Relaxed structures from a DFT study of interstitial H near the interface of Al2O3 on Si(001)

They can include metastable forms and reference structures, such as a clean host or a free molecule. Learned potentials proposed many of the starting structures, and made any amorphous part.

A periodic cell (Al54H5O93Si104, charge +1), relaxed in r2SCAN:
256
Lattice="10.8885 0 0 0 10.8885 0 0.0498 0.3116 31.9149" pbc="T T T"
O 1.438 4.259 0.034
O 4.011 7.103 0.1
Si 8.358 2.586 0.535
Si 0.221 5.304 0.512
Si 5.085 5.931 0.514
Si 5.995 10.435 0.48
Si 7.724 8.767 0.621
Si 10.682 0.449 0.659
Si 2.551 3.201 0.671
Si 3.025 8.269 0.703
Si 6.853 1.345 1.829
Si 1.366 6.972 1.79
Si 6.782 6.983 1.818
Si 1.419 1.566 1.931
Si 9.552 4.172 1.862
Si 9.478 9.706 1.862
Si 4.092 4.347 1.967
Si 4.303 9.686 1.988
Si 5.501 2.847 3.138
Si 8.174 5.592 3.131
Si 0.016 8.324 3.148
Si 2.836 0.183 3.199
Si 8.193 0.142 3.333
Si 10.885 2.861 3.306
Si 2.693 5.668 3.288
Si 5.531 8.274 3.361
Si 6.84 4.223 4.533
Si 9.512 6.975 4.518
Si 1.393 9.717 4.5
Si 4.143 1.547 4.588
Si 1.381 4.253 4.623
Si 9.552 1.51 4.667
Si 4.091 6.955 4.654
Si 6.866 9.65 4.694
Si 5.487 5.574 5.945
Si 10.836 5.588 5.905
Si 2.763 8.409 5.908
Si 0.057 0.138 5.95
Si 5.479 0.164 5.98
Si 2.751 2.873 5.962
Si 8.18 2.893 5.968
Si 8.227 8.29 6.002
Si 1.164 7.194 7.101
Si 1.406 1.492 7.328
Si 6.857 1.506 7.347
Si 4.187 4.164 7.305
Si 9.54 4.241 7.345
Si 6.846 6.921 7.333
Si 4.108 9.694 7.348
Si 9.581 9.688 7.326
H 2.172 6.293 7.934
Si 2.752 0.144 8.712
Si 8.228 0.145 8.694
Si 0.024 2.847 8.676
Si 5.508 2.846 8.716
Si 8.197 5.584 8.717
Si 5.488 8.304 8.678
Si 10.893 8.369 8.742
Si 3.002 5.359 8.918
Si 4.125 1.494 10.049
Si 6.867 9.659 10.046
Si 9.572 1.494 10.095
Si 1.368 4.17 10.088
Si 6.859 4.214 10.083
Si 4.199 6.959 10.136
Si 9.557 6.962 10.06
Si 1.41 9.675 10.102
Si 5.524 0.162 11.379
Si 2.756 2.812 11.424
Si 0.042 5.613 11.393
Si 2.756 8.283 11.445
Si 8.213 8.31 11.45
Si 0.032 0.126 11.486
Si 8.184 2.841 11.456
Si 5.571 5.588 11.489
Si 4.165 4.163 12.718
Si 9.542 4.277 12.727
Si 4.187 9.674 12.691
Si 1.402 1.493 12.838
Si 1.382 6.921 12.807
Si 6.832 1.469 12.852
Si 6.924 6.958 12.888
Si 9.521 9.67 12.865
Si 2.822 5.505 14.029
Si 10.846 2.927 14.076
Si 5.532 8.41 14.122
Si 2.856 10.971 14.085
Si 5.45 2.844 14.187
Si 10.874 8.264 14.185
Si 8.283 5.556 14.255
Si 8.15 11.022 14.293
Si 4.149 6.962 15.275
Si 1.443 4.176 15.384
Si 1.43 9.662 15.389
Si 9.495 1.647 15.536
Si 4.098 1.456 15.578
Si 6.826 4.181 15.553
Si 9.6 6.93 15.708
Si 6.764 9.672 15.738
Si 0.45 0.591 16.436
Si 2.157 2.267 16.591
Si 2.671 8.128 16.633
Si 5.683 5.889 16.66
Si 0.519 5.792 16.777
Si 7.97 8.087 17.046
Si 5.588 0.42 17.117
Si 7.951 2.717 17.061
O 1.576 7.003 17.171
O 6.851 6.887 17.295
O 6.962 1.373 17.52
H 4.885 5.343 17.774
O 3.606 8.714 17.797
H 0.126 0.297 17.858
O 2.208 2.341 18.248
O 0.427 5.021 18.213
O 8.52 8.746 18.404
O 8.289 3.349 18.48
O 5.185 0.366 18.745
Al 1.62 0.844 19.306
Al 1.069 3.622 19.264
O 1.512 10.021 19.269
Al 7.025 0.88 19.43
Al 3.751 8.262 19.459
O 8.786 0.608 19.606
O 2.514 4.668 19.584
O 5.454 7.621 19.583
O 0.345 2.046 19.68
O 5.433 4.699 19.821
Al 1.178 6.045 19.765
O 7.934 5.618 19.859
Al 8.654 9.633 19.943
Al 6.271 6.16 20.028
O 2.265 7.47 20
O 10.706 7.203 20.092
Al 7.634 3.781 20.157
O 6.586 2.296 20.321
O 6.912 10.158 20.323
Al 0.872 8.779 20.355
Al 4.439 11.081 20.439
O 2.895 1.038 20.527
Al 9.834 1.601 20.634
Al 3.918 4.425 20.571
O 0.297 4.675 20.586
Al 9.135 6.632 20.707
O 4.294 9.384 20.716
O 10.187 9.63 20.801
Al 6.04 8.695 20.985
O 8.096 8.11 21.09
O 9.078 3.135 21.165
O 4.144 3.033 21.624
O 6.113 6.636 21.775
O 5.238 0.728 21.934
O 10.626 0.931 22.044
O 3.419 5.497 21.997
Al 2.824 1.91 22.07
Al 5.859 2.5 22.071
O 6.938 4.062 22.052
O 1.395 9.212 22.108
Al 10.45 4.436 22.154
O 9.096 5.691 22.234
O 1.537 3.118 22.381
Al 10.658 10.035 22.517
Al 4.662 6.469 22.748
O 6.236 9.137 22.748
O 7.377 1.671 22.91
Al 8.221 8.448 22.895
Al 6.684 10.931 22.918
Al 8.337 3.119 22.977
Al 2.186 4.649 22.976
O 0.732 5.609 23.058
Al 7.236 5.578 23.1
O 10.011 8.306 23.176
O 2.186 0.892 23.338
O 3.995 7.965 23.264
O 8.37 10.222 23.253
Al 2.442 8.771 23.409
Al 0.436 1.805 23.516
O 10.081 3.169 23.45
Al 10.918 6.996 23.948
O 5.299 2.733 23.964
O 5.501 5.572 23.978
O 7.67 7.148 23.959
O 10.767 10.82 24.246
O 7.961 4.349 24.31
Al 4.995 9.179 24.28
O 3.003 4.139 24.432
O 5.752 10.828 24.509
O 1.478 7.844 24.575
Al 4.767 4.209 24.706
O 3.218 9.761 24.724
Al 9.152 10.486 24.84
Al 2.163 0.443 25.089
Al 5.089 1.424 25.087
O 1.049 2.057 25.3
O 10.263 6.165 25.358
Al 8.879 5.07 25.59
Al 7.412 7.682 25.645
O 5.723 8.29 25.647
O 3.46 1.578 25.697
O 8.568 9.049 25.703
Al 2.327 3.159 25.848
O 8.577 0.613 26.19
Al 2.015 8.445 26.196
O 7.729 6.102 26.445
O 1.45 10.225 26.433
O 4.509 4.35 26.484
O 5.888 2.022 26.56
O 1.856 4.908 26.571
O 9.88 4.234 26.811
O 3.482 7.442 26.753
Al 0.288 5.756 26.914
Al 3.406 5.71 27.055
Al 7.367 1.374 27.172
O 0.813 7.529 27.185
Al 5.196 8.116 27.415
Al 8.24 9.757 27.365
O 2.749 2.891 27.724
Al 4.738 2.868 27.671
O 7.258 8.297 27.684
Al 0.415 10.873 27.726
Al 9.677 2.987 27.985
O 9.95 9.731 27.965
O 7.968 2.654 28.172
Al 7.621 6.597 28.169
O 7.061 10.894 28.215
O 10.626 1.532 28.323
O 5.664 6.548 28.261
O 4.684 9.428 28.38
O 9.442 6.897 28.529
Al 10.654 8.138 28.485
O 0.516 5.237 28.685
O 4.439 1.358 28.771
Al 1.912 4.203 28.83
O 3.325 5.285 28.837
Al 2.711 1.547 28.939
O 1.799 10.949 28.927
O 5.607 3.779 28.954
Al 5.459 10.759 29.106
O 7.962 5.232 29.294
Al 5.007 5.402 29.404
Al 7.29 3.642 29.52
Al 9.813 5.417 29.608
O 9.903 3.519 29.68
O 1.654 2.707 29.88
O 0.57 8.576 29.901
Al 10.862 2.085 30.153
Al 1.4 9.95 30.362
O 5.699 10.922 30.833
O 0.386 0.441 31.017
O 5.516 5.561 31.029
O 7.521 3.17 31.151
O 10.27 6.025 31.168
H 8.193 8.698 31.154
H 3.425 2.89 31.515
O 2.61 9.648 31.51
O 9.773 1.994 31.882

A periodic cell (Al54H5O93Si104, net moment 1 μB), relaxed in r2SCAN:
256
Lattice="10.8885 0 0 0 10.8885 0 0.0498 0.3116 31.9149" pbc="T T T"
O 1.447 4.278 0.007
O 4.002 7.1 0.086
Si 8.357 2.588 0.541
Si 0.224 5.315 0.51
Si 5.08 5.936 0.518
Si 5.993 10.441 0.484
Si 7.721 8.775 0.625
Si 10.681 0.45 0.671
Si 2.551 3.218 0.67
Si 3.025 8.268 0.704
Si 6.852 1.35 1.836
Si 1.364 6.979 1.796
Si 6.772 6.989 1.817
Si 1.419 1.582 1.927
Si 9.554 4.178 1.858
Si 9.476 9.71 1.871
Si 4.09 4.356 1.976
Si 4.3 9.691 1.987
Si 5.5 2.852 3.146
Si 8.168 5.6 3.122
Si 2.832 0.194 3.192
Si 0.016 8.33 3.157
Si 8.192 0.147 3.343
Si 10.885 2.872 3.31
Si 2.691 5.675 3.3
Si 5.524 8.28 3.366
Si 6.845 4.229 4.534
Si 9.507 6.97 4.513
Si 1.404 9.723 4.499
Si 4.142 1.549 4.592
Si 1.375 4.262 4.637
Si 9.556 1.516 4.673
Si 4.088 6.965 4.669
Si 6.863 9.652 4.702
Si 5.486 5.574 5.946
Si 10.83 5.614 5.903
Si 2.744 8.413 5.913
Si 0.062 0.139 5.951
Si 5.477 0.166 5.987
Si 2.757 2.883 5.965
Si 8.183 2.9 5.973
Si 8.233 8.292 6.003
Si 1.133 7.223 7.09
Si 1.41 1.498 7.328
Si 4.196 4.164 7.313
Si 9.552 4.248 7.341
Si 6.847 6.924 7.333
Si 4.106 9.687 7.346
Si 9.581 9.695 7.327
Si 6.858 1.51 7.354
H 2.113 6.285 7.989
Si 2.756 0.143 8.71
Si 8.229 0.153 8.684
Si 0.036 2.859 8.678
Si 5.508 2.851 8.71
Si 8.205 5.586 8.715
Si 5.487 8.302 8.681
Si 10.884 8.382 8.724
Si 3.04 5.336 8.926
Si 4.13 1.497 10.046
Si 6.875 9.658 10.038
Si 9.582 1.497 10.086
Si 1.403 4.162 10.089
Si 6.861 4.216 10.079
Si 4.214 6.938 10.135
Si 9.57 6.967 10.053
Si 1.409 9.667 10.094
Si 5.531 0.159 11.37
Si 2.757 2.804 11.429
Si 8.194 2.843 11.446
Si 0.057 5.607 11.374
Si 2.768 8.277 11.426
Si 8.219 8.307 11.443
Si 0.04 0.127 11.478
Si 5.583 5.595 11.489
Si 4.176 4.16 12.709
Si 9.559 4.275 12.717
Si 4.196 9.666 12.682
Si 1.415 1.48 12.841
Si 6.841 1.468 12.842
Si 1.392 6.918 12.792
Si 6.941 6.951 12.889
Si 9.53 9.668 12.855
Si 2.833 5.503 14.02
Si 10.856 2.921 14.07
Si 5.542 8.403 14.115
Si 2.867 10.955 14.085
Si 5.46 2.843 14.18
Si 10.885 8.261 14.175
Si 8.303 5.552 14.252
Si 8.159 11.02 14.285
Si 4.158 6.958 15.272
Si 1.452 4.175 15.376
Si 1.439 9.65 15.39
Si 9.504 1.644 15.534
Si 6.839 4.179 15.546
Si 4.108 1.452 15.571
Si 9.614 6.929 15.706
Si 6.773 9.668 15.731
Si 0.465 0.59 16.427
Si 2.167 2.268 16.582
Si 2.679 8.119 16.633
Si 5.695 5.887 16.654
Si 0.529 5.788 16.771
Si 7.978 8.085 17.041
Si 5.595 0.416 17.109
Si 7.959 2.715 17.056
O 1.593 6.989 17.189
O 6.858 6.887 17.303
O 6.967 1.371 17.523
H 4.899 5.34 17.769
O 3.606 8.713 17.802
H 0.15 0.306 17.856
O 2.207 2.343 18.245
O 0.427 5.018 18.213
O 8.52 8.742 18.41
O 8.29 3.341 18.484
O 5.191 0.366 18.746
Al 1.618 0.844 19.292
Al 1.073 3.619 19.255
O 1.515 10.018 19.282
Al 7.024 0.881 19.421
Al 3.744 8.264 19.462
O 8.786 0.607 19.609
O 2.516 4.667 19.584
O 5.448 7.62 19.594
O 0.348 2.046 19.683
O 5.438 4.694 19.828
Al 1.176 6.044 19.752
O 7.934 5.615 19.862
Al 8.653 9.633 19.942
Al 6.271 6.159 20.026
O 2.263 7.468 20.011
O 10.704 7.202 20.093
Al 7.632 3.778 20.152
O 6.586 2.292 20.324
O 6.913 10.161 20.329
Al 0.87 8.776 20.359
Al 4.439 11.085 20.431
O 2.894 1.04 20.521
Al 9.835 1.602 20.631
Al 3.919 4.424 20.57
O 0.3 4.675 20.585
Al 9.134 6.632 20.706
O 4.292 9.389 20.717
O 10.183 9.626 20.806
Al 6.036 8.7 20.984
O 8.092 8.107 21.093
O 9.077 3.134 21.166
O 4.142 3.032 21.627
O 6.114 6.626 21.78
O 5.233 0.727 21.934
O 10.623 0.93 22.045
O 3.418 5.495 21.997
Al 2.82 1.906 22.065
Al 5.857 2.498 22.071
O 6.936 4.058 22.056
Al 10.448 4.434 22.149
O 1.39 9.212 22.114
O 9.096 5.69 22.235
O 1.532 3.113 22.379
Al 10.653 10.035 22.518
Al 4.661 6.467 22.749
O 6.229 9.135 22.749
O 7.375 1.669 22.913
Al 8.219 8.445 22.895
Al 6.679 10.929 22.915
Al 8.334 3.118 22.976
Al 2.184 4.645 22.971
O 0.731 5.605 23.061
Al 7.232 5.575 23.099
O 10.008 8.304 23.18
O 2.186 0.892 23.34
O 3.991 7.962 23.266
O 8.365 10.219 23.252
Al 2.439 8.77 23.413
Al 0.434 1.806 23.515
O 10.078 3.169 23.451
Al 10.915 6.992 23.95
O 5.299 2.73 23.968
O 5.496 5.569 23.983
O 7.665 7.147 23.96
O 10.76 10.821 24.247
O 7.958 4.348 24.31
Al 4.992 9.178 24.28
O 3.002 4.126 24.422
O 5.747 10.828 24.509
O 1.475 7.843 24.577
Al 4.761 4.205 24.707
O 3.215 9.76 24.727
Al 9.144 10.489 24.84
Al 2.16 0.448 25.094
Al 5.084 1.424 25.093
O 1.048 2.059 25.299
O 10.254 6.165 25.358
Al 8.875 5.067 25.593
Al 7.406 7.68 25.647
O 5.717 8.287 25.647
O 3.457 1.581 25.71
O 8.557 9.051 25.701
Al 2.318 3.17 25.853
O 8.568 0.617 26.186
Al 2.01 8.444 26.199
O 7.72 6.098 26.444
O 1.443 10.225 26.435
O 4.494 4.346 26.484
O 1.85 4.924 26.534
O 5.884 2.025 26.563
O 9.877 4.229 26.809
O 3.476 7.44 26.758
Al 0.286 5.751 26.912
Al 3.389 5.706 27.058
Al 7.363 1.377 27.175
O 0.807 7.527 27.182
Al 5.188 8.113 27.416
Al 8.231 9.757 27.365
O 2.727 2.903 27.737
Al 4.726 2.867 27.673
O 7.255 8.293 27.682
Al 0.41 10.868 27.735
Al 9.677 2.985 27.99
O 9.942 9.727 27.958
O 7.966 2.657 28.174
Al 7.616 6.592 28.169
O 7.054 10.893 28.213
O 10.616 1.525 28.33
O 5.658 6.547 28.262
O 4.683 9.431 28.373
O 9.442 6.888 28.518
Al 10.647 8.135 28.481
O 0.521 5.231 28.679
O 4.427 1.358 28.766
O 3.316 5.285 28.842
Al 2.698 1.546 28.945
Al 1.908 4.199 28.887
O 1.794 10.944 28.928
O 5.6 3.78 28.951
Al 5.452 10.76 29.112
O 7.959 5.231 29.293
Al 5.001 5.404 29.41
Al 7.282 3.643 29.525
Al 9.812 5.415 29.61
O 9.906 3.522 29.679
O 1.642 2.692 29.899
O 0.566 8.579 29.889
Al 10.844 2.078 30.175
Al 1.393 9.948 30.37
O 5.697 10.93 30.831
O 0.378 0.431 31.022
O 5.514 5.561 31.03
O 7.524 3.166 31.148
O 10.276 6.035 31.158
H 8.191 8.71 31.155
H 3.431 2.913 31.513
O 2.615 9.642 31.498
O 9.772 1.992 31.872

A periodic cell (Al54H5O93Si104, charge -1), relaxed in r2SCAN:
256
Lattice="10.8885 0 0 0 10.8885 0 0.0498 0.3116 31.9149" pbc="T T T"
O 3.999 7.098 0.078
Si 0.226 5.321 0.512
Si 5.079 5.94 0.527
Si 5.994 10.445 0.491
Si 8.356 2.589 0.551
Si 7.719 8.779 0.633
Si 10.681 0.452 0.686
Si 2.548 3.23 0.676
Si 3.028 8.268 0.708
Si 6.852 1.351 1.845
Si 1.364 6.983 1.803
Si 6.768 6.992 1.824
Si 1.419 1.592 1.932
Si 9.555 4.181 1.859
Si 9.474 9.713 1.883
Si 4.087 4.362 1.985
Si 4.299 9.695 1.99
Si 8.169 5.605 3.123
Si 2.832 0.2 3.195
Si 5.497 2.855 3.152
Si 0.016 8.333 3.165
Si 10.883 2.877 3.316
Si 2.689 5.679 3.312
Si 8.19 0.15 3.355
Si 5.522 8.285 3.374
Si 6.848 4.23 4.538
Si 9.514 6.969 4.52
Si 1.409 9.721 4.506
Si 4.145 1.549 4.601
Si 1.372 4.262 4.649
Si 9.558 1.52 4.684
Si 4.09 6.971 4.682
Si 6.862 9.651 4.716
Si 5.486 5.574 5.946
Si 10.83 5.623 5.908
Si 2.737 8.416 5.919
Si 0.066 0.137 5.955
Si 5.476 0.168 5.995
Si 2.762 2.887 5.967
Si 8.183 2.903 5.979
Si 8.241 8.291 6.008
Si 1.12 7.238 7.087
Si 1.412 1.503 7.33
Si 4.2 4.165 7.314
Si 9.558 4.249 7.343
Si 6.848 6.925 7.335
Si 4.108 9.685 7.349
Si 9.59 9.69 7.33
Si 6.857 1.515 7.363
H 2.122 6.284 7.985
Si 2.759 0.142 8.71
Si 8.235 0.155 8.676
Si 0.04 2.865 8.676
Si 5.504 2.859 8.709
Si 8.211 5.586 8.714
Si 5.487 8.303 8.678
Si 10.888 8.382 8.723
Si 3.057 5.329 8.924
Si 4.134 1.5 10.045
Si 6.881 9.657 10.032
Si 9.589 1.5 10.082
Si 1.416 4.161 10.085
Si 6.862 4.216 10.075
Si 4.221 6.932 10.13
Si 9.578 6.97 10.053
Si 1.411 9.665 10.094
Si 5.536 0.158 11.359
Si 2.76 2.809 11.421
Si 8.2 2.845 11.436
Si 0.063 5.605 11.361
Si 2.777 8.278 11.412
Si 8.222 8.309 11.435
Si 0.045 0.13 11.47
Si 5.583 5.597 11.48
Si 4.184 4.158 12.7
Si 9.567 4.274 12.709
Si 4.205 9.662 12.672
Si 1.423 1.48 12.836
Si 6.847 1.468 12.833
Si 1.399 6.918 12.779
Si 9.537 9.668 12.846
Si 6.946 6.948 12.883
Si 2.842 5.501 14.009
Si 10.86 2.921 14.062
Si 5.548 8.401 14.107
Si 2.875 10.949 14.075
Si 5.467 2.844 14.171
Si 8.315 5.552 14.244
Si 10.893 8.259 14.163
Si 8.166 11.02 14.275
Si 4.165 6.954 15.266
Si 1.46 4.176 15.366
Si 1.449 9.643 15.383
Si 9.513 1.642 15.53
Si 6.85 4.179 15.538
Si 4.116 1.449 15.56
Si 9.623 6.929 15.7
Si 6.781 9.665 15.722
Si 0.48 0.59 16.415
Si 2.177 2.27 16.57
Si 5.704 5.885 16.646
Si 2.686 8.113 16.627
Si 0.536 5.787 16.763
Si 7.966 2.714 17.048
Si 7.984 8.084 17.036
Si 5.599 0.411 17.097
O 1.603 6.983 17.2
O 6.862 6.886 17.311
O 6.97 1.37 17.523
H 4.911 5.338 17.764
O 3.604 8.712 17.805
H 0.176 0.316 17.852
O 2.206 2.345 18.24
O 0.429 5.019 18.212
O 8.52 8.738 18.413
O 8.288 3.334 18.486
O 5.195 0.367 18.744
Al 1.079 3.617 19.243
Al 1.615 0.843 19.276
O 1.517 10.016 19.294
Al 7.024 0.884 19.409
Al 3.737 8.267 19.462
O 8.786 0.606 19.61
O 2.52 4.667 19.581
O 5.44 7.619 19.605
O 0.35 2.048 19.686
Al 1.174 6.043 19.738
O 5.443 4.689 19.834
O 7.933 5.613 19.863
Al 8.652 9.634 19.938
Al 6.271 6.159 20.023
O 2.26 7.467 20.019
Al 7.628 3.776 20.144
O 10.702 7.201 20.093
O 6.586 2.288 20.328
O 6.914 10.164 20.333
Al 4.439 0.203 20.422
Al 0.867 8.773 20.362
O 2.892 1.043 20.512
Al 9.836 1.604 20.628
Al 3.919 4.422 20.569
O 0.307 4.674 20.584
Al 9.13 6.633 20.703
O 4.289 9.395 20.715
O 10.179 9.622 20.81
Al 6.031 8.709 20.979
O 8.087 8.105 21.096
O 9.076 3.136 21.166
O 4.14 3.031 21.629
O 6.115 6.613 21.784
O 5.227 0.728 21.934
O 10.618 0.93 22.046
O 3.417 5.492 21.998
Al 2.818 1.901 22.061
Al 5.855 2.496 22.071
O 6.934 4.053 22.06
Al 10.444 4.434 22.143
O 1.385 9.21 22.119
O 9.095 5.692 22.234
O 1.529 3.107 22.379
Al 10.649 10.035 22.52
Al 4.659 6.464 22.75
O 6.222 9.133 22.749
O 7.373 1.666 22.916
Al 8.216 8.442 22.895
Al 6.673 10.928 22.912
Al 8.332 3.117 22.974
Al 2.181 4.64 22.968
O 0.728 5.601 23.063
Al 7.227 5.573 23.098
O 10.004 8.302 23.184
O 2.186 0.889 23.341
O 3.987 7.959 23.267
O 8.358 10.216 23.252
O 10.076 3.17 23.449
Al 2.435 8.768 23.415
Al 0.434 1.809 23.512
O 5.297 2.727 23.972
O 5.491 5.567 23.988
Al 10.911 6.988 23.951
O 7.66 7.145 23.962
O 10.754 10.821 24.248
O 7.957 4.347 24.31
Al 4.987 9.176 24.281
O 3 4.117 24.417
O 5.74 10.827 24.509
O 1.47 7.841 24.578
Al 4.755 4.203 24.709
O 3.211 9.758 24.73
Al 9.137 10.49 24.84
Al 2.155 0.45 25.097
Al 5.08 1.423 25.098
O 1.046 2.061 25.297
O 10.247 6.165 25.359
Al 8.871 5.064 25.595
Al 7.401 7.678 25.649
O 5.711 8.284 25.648
O 3.452 1.581 25.717
O 8.548 9.053 25.7
Al 2.312 3.177 25.859
O 8.559 0.621 26.182
Al 2.005 8.444 26.201
O 7.714 6.094 26.444
O 1.437 10.226 26.436
O 4.482 4.344 26.486
O 1.845 4.934 26.51
O 5.879 2.027 26.567
O 9.874 4.224 26.809
O 3.471 7.439 26.762
Al 0.284 5.748 26.913
Al 3.376 5.703 27.064
Al 7.359 1.38 27.179
O 0.803 7.526 27.18
Al 5.182 8.11 27.418
Al 8.223 9.756 27.365
O 2.714 2.912 27.747
Al 4.717 2.867 27.679
O 7.252 8.288 27.679
Al 0.406 10.863 27.745
Al 9.676 2.983 27.996
O 9.934 9.724 27.952
O 7.963 2.659 28.177
Al 7.612 6.588 28.171
O 7.049 10.893 28.211
O 10.608 1.519 28.335
O 5.653 6.545 28.263
O 4.682 9.435 28.367
O 9.441 6.88 28.508
Al 10.641 8.133 28.478
O 0.524 5.228 28.676
O 4.418 1.358 28.764
O 3.31 5.285 28.848
Al 1.904 4.198 28.933
O 1.792 10.941 28.931
Al 2.689 1.546 28.951
O 5.595 3.783 28.952
Al 5.447 10.761 29.12
O 7.957 5.229 29.293
Al 4.996 5.406 29.42
Al 7.276 3.643 29.532
Al 9.812 5.413 29.615
O 9.91 3.524 29.679
O 1.633 2.681 29.911
O 0.563 8.584 29.878
Al 10.83 2.072 30.195
Al 1.389 9.948 30.381
O 5.697 10.936 30.832
O 0.375 0.426 31.029
O 5.516 5.563 31.034
O 7.529 3.161 31.148
O 10.282 6.042 31.152
H 8.191 8.715 31.161
H 3.43 2.927 31.516
O 2.624 9.633 31.487
O 9.771 1.991 31.866
O 1.5 4.601 31.901
